Relaxed crystal structures

MgCoO3 (Cmcm), relaxed in r2SCAN:
{"group": "Cmcm", "cell": {"a": 2.789, "b": 9.104, "c": 6.779}, "sites": [["Mg", "4c", 0, 0.255, 0.25], ["Co", "4a", 0, 0, 0], ["O", "4c", 0, 0.9173, 0.25], ["O", "8f", 0, 0.3693, 0.559]]}

SrCoO3 (Cmcm), relaxed in r2SCAN:
{"group": "Cmcm", "cell": {"a": 2.983, "b": 10.142, "c": 7.2}, "sites": [["Sr", "4c", 0, 0.2497, 0.25], ["Co", "4a", 0, 0, 0], ["O", "4c", 0, 0.9468, 0.25], ["O", "8f", 0, 0.3835, 0.5416]]}

CaCoO3 (Cmcm), relaxed in r2SCAN:
{"group": "Cmcm", "cell": {"a": 2.918, "b": 9.668, "c": 7.01}, "sites": [["Ca", "4c", 0, 0.2512, 0.25], ["Co", "4a", 0, 0, 0], ["O", "4c", 0, 0.9372, 0.25], ["O", "8f", 0, 0.3772, 0.5469]]}

MgRhO3 (P21/m), relaxed in r2SCAN:
{"group": "P2_1/m", "cell": {"a": 3.13, "b": 7.113, "c": 4.795, "beta": 91.09}, "sites": [["Mg", "2e", 0.4985, 0.25, 0.449], ["Rh", "2a", 0, 0, 0], ["O", "2e", 0.9907, 0.25, 0.2011], ["O", "4f", 0.4991, 0.561, 0.2408]]}
